Relaxed structures from a DFT study of the reaction N2H4* → 2 NH2* on Ru(0001) precovered with 9.8 NH per nm²

They can include metastable forms and reference structures, such as a clean host or a free molecule. Learned potentials proposed many of the starting structures, and made any amorphous part.

A slab (H10N10Ru64), relaxed in rev-vdW-DF2 with the first 32 atoms held:
84
Lattice="10.8425 0 0 -5.4212 9.3898 0 0 0 22.5" pbc="T T F"
Ru 0 1.565 6
Ru 2.711 1.565 6
Ru 5.421 1.565 6
Ru 8.132 1.565 6
Ru -1.355 3.912 6
Ru 1.355 3.912 6
Ru 4.066 3.912 6
Ru 6.777 3.912 6
Ru -2.711 6.26 6
Ru 0 6.26 6
Ru 2.711 6.26 6
Ru 5.421 6.26 6
Ru -4.066 8.607 6
Ru -1.355 8.607 6
Ru 1.355 8.607 6
Ru 4.066 8.607 6
Ru 1.355 0.783 8.138
Ru 4.066 0.783 8.138
Ru 6.777 0.783 8.138
Ru 9.487 0.783 8.138
Ru 0 3.13 8.138
Ru 2.711 3.13 8.138
Ru 5.421 3.13 8.138
Ru 8.132 3.13 8.138
Ru -1.355 5.477 8.138
Ru 1.355 5.477 8.138
Ru 4.066 5.477 8.138
Ru 6.777 5.477 8.138
Ru -2.711 7.825 8.138
Ru 0 7.825 8.138
Ru 2.711 7.825 8.138
Ru 5.421 7.825 8.138
Ru 5.444 1.549 10.228
Ru -0.028 1.572 10.248
Ru -1.368 3.903 10.233
Ru -2.714 6.266 10.249
Ru 2.711 1.555 10.263
Ru 8.127 1.553 10.299
Ru 1.335 3.915 10.257
Ru 4.071 3.906 10.25
Ru 6.781 3.907 10.279
Ru -0.012 6.254 10.262
Ru 2.69 6.282 10.251
Ru 5.436 6.258 10.263
Ru -4.062 8.604 10.266
Ru -1.364 8.609 10.262
Ru 1.379 8.633 10.252
Ru 4.042 8.62 10.251
Ru 2.653 3.187 12.299
Ru 1.428 5.44 12.312
Ru 1.425 0.793 12.442
Ru 3.994 0.791 12.431
Ru 0.053 3.171 12.448
Ru 5.398 3.203 12.423
Ru 4.021 5.4 12.365
Ru -1.353 5.525 12.426
Ru -0.031 7.752 12.423
Ru 2.721 7.758 12.446
Ru 5.445 7.779 12.446
Ru 6.743 0.788 12.542
Ru 8.135 3.163 12.46
Ru 6.665 5.471 12.531
Ru 9.511 0.77 12.566
Ru -2.699 7.834 12.662
N 0.135 1.612 13.687
N 5.295 1.64 13.65
N 8.104 1.631 13.717
N -1.318 3.995 13.656
N 1.316 8.482 13.662
N 4.102 8.482 13.693
N 2.715 0.121 13.798
N 5.278 4.672 13.768
N -1.25 6.973 13.786
N 6.699 7.022 13.792
H 0.162 1.615 14.715
H 8.104 1.64 14.747
H 5.268 1.666 14.678
H -1.307 3.989 14.684
H 1.305 8.457 14.691
H 4.114 8.462 14.722
H 2.713 0.199 14.823
H 5.288 4.653 14.794
H -1.186 6.927 14.811
H 6.63 7.006 14.818
